Relaxed crystal structures

CuCdCl4·4H2O (P-1), relaxed in r2SCAN+rVV10:
{"group": "P-1", "cell": {"a": 3.865, "b": 6.946, "c": 8.583, "alpha": 87.95, "beta": 83.01, "gamma": 74.73}, "sites": [["Cu", "1a", 0, 0, 0], ["Cd", "1f", 0.5, 0, 0.5], ["O", "2i", 0.1288, 0.7186, 0.9551], ["O", "2i", 0.2678, 0.494, 0.2092], ["H", "2i", 0.1097, 0.4097, 0.2459], ["H", "2i", 0.1531, 0.6399, 0.0541], ["H", "2i", 0.3542, 0.6634, 0.8853], ["H", "2i", 0.2778, 0.5694, 0.3017], ["Cl", "2i", 0.1277, 0.7369, 0.53], ["Cl", "2i", 0.4345, 0.0596, 0.8063]]}

Cd(OH)2 (Cmc21), relaxed in r2SCAN+rVV10:
{"group": "Cmc2_1", "cell": {"a": 3.48, "b": 11.237, "c": 4.868}, "sites": [["Cd", "4a", 0, 0.1803, 0], ["O", "4a", 0, 0.8151, -0.0087], ["O", "4a", 0, 0.5564, -0.0075], ["H", "4a", 0, 0.9014, 1.0014], ["H", "4a", 0, 0.517, 0.8116]]}

CuCd(OH)4 (P21), relaxed in r2SCAN+rVV10:
{"group": "P2_1", "cell": {"a": 6.429, "b": 5.097, "c": 5.473, "beta": 104.89}, "sites": [["Cu", "2a", 0.9051, 0, 0.1364], ["Cd", "2a", 0.3975, 0.0249, 0.1375], ["O", "2a", 0.0756, -0.0607, 0.892], ["O", "2a", 0.6268, -0.0145, 0.8752], ["O", "2a", 0.1784, 0.9935, 0.398], ["O", "2a", 0.7278, 0.9762, 0.3833], ["H", "2a", 0.0221, 0.0041, 0.721], ["H", "2a", 0.64, 0.0133, 0.7034], ["H", "2a", 0.2034, 0.8264, 0.487], ["H", "2a", 0.7553, 0.7953, 0.4488]]}

Cd(OH)2·4H2O (C2), relaxed in r2SCAN+rVV10:
{"group": "C2", "cell": {"a": 6.306, "b": 3.44, "c": 12.664, "beta": 83.05}, "sites": [["Cd", "2a", 0, 0, 0], ["O", "4c", 0.3156, -0.0098, 0.0897], ["O", "4c", 0.0406, 0.6516, 0.259], ["O", "4c", 0.279, 0.4646, 0.4165], ["H", "4c", 0.3771, 0.0351, 0.1559], ["H", "4c", 0.1327, 0.7989, 0.2055], ["H", "4c", 0.1765, 0.5323, 0.3669], ["H", "4c", 0.4605, 0.3378, 0.3074], ["H", "4c", 0.2166, 0.1843, 0.5347]]}

Cd(OH)2·4H2O (P1), relaxed in r2SCAN+rVV10:
{"group": "P1", "cell": {"a": 3.573, "b": 3.573, "c": 12.642, "alpha": 86.5, "beta": 87.4, "gamma": 58.72}, "sites": [["Cd", "1a", 0, 0, 0], ["O", "1a", 0.3276, 0.3333, 0.0885], ["O", "1a", 0.7782, 0.3211, 0.2646], ["O", "1a", 0.8159, 0.7641, 0.422], ["O", "1a", 0.3115, -0.2763, 0.5796], ["O", "1a", 0.1869, 0.263, 0.7384], ["O", "1a", 0.6828, 0.6929, 0.9118], ["H", "1a", 0.4264, 0.3624, 0.1563], ["H", "1a", 1.0066, 0.257, 0.2111], ["H", "1a", 0.8151, 0.4893, 0.3176], ["H", "1a", 0.7915, -0.0114, 0.3691], ["H", "1a", 1.0244, 0.7354, 0.4749], ["H", "1a", 0.5057, 0.7576, 0.5276], ["H", "1a", 0.2146, -0.0396, 0.6288], ["H", "1a", 0.3179, 0.3969, 0.6925], ["H", "1a", 0.3974, 0.0837, 0.7936], ["H", "1a", 0.8223, 0.5726, 0.8439]]}

Cd(OH)2·3H2O (C2), relaxed in r2SCAN+rVV10:
{"group": "C2", "cell": {"a": 6.273, "b": 3.391, "c": 10.9, "beta": 99.62}, "sites": [["Cd", "2a", 0, 0, 0], ["O", "4c", 0.3683, 0.994, 0.1065], ["O", "4c", 0.1953, 0.6545, 0.3106], ["O", "2b", 0, 0.9092, 0.5], ["H", "4c", 0.4697, 0.0234, 0.1841], ["H", "4c", 0.239, 0.8403, 0.2511], ["H", "4c", 0.119, 0.7996, 0.3679], ["H", "4c", 0.8998, 0.0741, 0.4434]]}

Cd(OH)Cl·2H2O (Cm), relaxed in r2SCAN+rVV10:
{"group": "Cm", "cell": {"a": 6.254, "b": 3.834, "c": 9.154, "beta": 104.45}, "sites": [["Cd", "2a", 0, 0, 0], ["O", "2a", 0.1412, 0, 0.3071], ["O", "2a", 0.3708, 0, 0.0758], ["O", "2a", 0.7995, 0, 0.5226], ["H", "2a", 0.383, 0, 0.1834], ["H", "2a", 0.7478, 0, 0.6152], ["H", "2a", 0.9584, 0, 0.558], ["H", "4b", 0.1947, 0.197, 0.3738], ["Cl", "2a", 0.6005, 0, 0.8023]]}

Cd(OH)Cl·2H2O (P1), relaxed in r2SCAN+rVV10:
{"group": "P1", "cell": {"a": 3.587, "b": 6.497, "c": 9.326, "alpha": 104.58, "beta": 95.57, "gamma": 90.5}, "sites": [["Cd", "1a", 0, 0, 0], ["Cd", "1a", 0.483, 0.4816, -0.0859], ["O", "1a", 0.5138, 0.2229, 0.0401], ["O", "1a", 0.0162, 0.664, 0.0292], ["O", "1a", 0.0151, 0.0659, 0.2664], ["O", "1a", 0.8179, 0.5791, 0.287], ["O", "1a", 0.3035, 0.4221, 0.4752], ["O", "1a", 0.4708, 0.8982, 0.4687], ["H", "1a", 0.5641, 0.3078, 0.1422], ["H", "1a", -0.0019, 0.6514, 0.1305], ["H", "1a", 0.1349, 0.1998, 0.3261], ["H", "1a", 0.1422, 0.964, 0.3132], ["H", "1a", 0.6909, 0.6978, 0.3485], ["H", "1a", 1.0163, 0.5443, 0.3554], ["H", "1a", 0.5605, 0.4724, 0.5024], ["H", "1a", 0.2206, 0.3922, 0.5652], ["H", "1a", 0.4007, 0.8645, 0.559], ["H", "1a", 0.6374, 1.0224, 0.508], ["Cl", "1a", 0.9329, 0.2713, 0.7191], ["Cl", "1a", 0.4381, 0.8087, 0.7854]]}

Cd(OH)Cl·H2O (Cm), relaxed in r2SCAN+rVV10:
{"group": "Cm", "cell": {"a": 6.263, "b": 3.802, "c": 7.132, "beta": 100.6}, "sites": [["Cd", "2a", 0, 0, 0], ["O", "2a", 0.3631, 0, 0.1004], ["O", "2a", 0.135, 0, 0.3977], ["H", "2a", 0.3615, 0, 0.2363], ["H", "4b", 0.1408, 0.1966, 0.4855], ["Cl", "2a", 0.6197, 0, 0.7531]]}

Cd(OH)Cl·4H2O (P1), relaxed in r2SCAN+rVV10:
{"group": "P1", "cell": {"a": 3.851, "b": 3.74, "c": 12.833, "alpha": 99.53, "beta": 104.78, "gamma": 60.58}, "sites": [["Cd", "1a", 0, 0, 0], ["O", "1a", 0.6899, 0.6859, 0.0456], ["O", "1a", 0.1297, 0.1094, 0.2038], ["O", "1a", 0.7804, 0.0686, 0.3568], ["O", "1a", 0.883, 0.6027, 0.5143], ["O", "1a", 0.4719, 0.6858, 0.6659], ["H", "1a", 0.7667, 0.6484, 0.1227], ["H", "1a", 0.3594, 0.132, 0.2531], ["H", "1a", 1.0071, 0.0507, 0.2524], ["H", "1a", 0.8187, 0.2758, 0.409], ["H", "1a", 0.8084, -0.127, 0.4045], ["H", "1a", 1.1281, 0.5848, 0.5652], ["H", "1a", 0.6919, 0.6771, 0.5617], ["H", "1a", 0.3409, 0.932, 0.711], ["H", "1a", 0.6879, 0.5003, 0.7201], ["Cl", "1a", 0.2021, 0.3134, 0.8572]]}
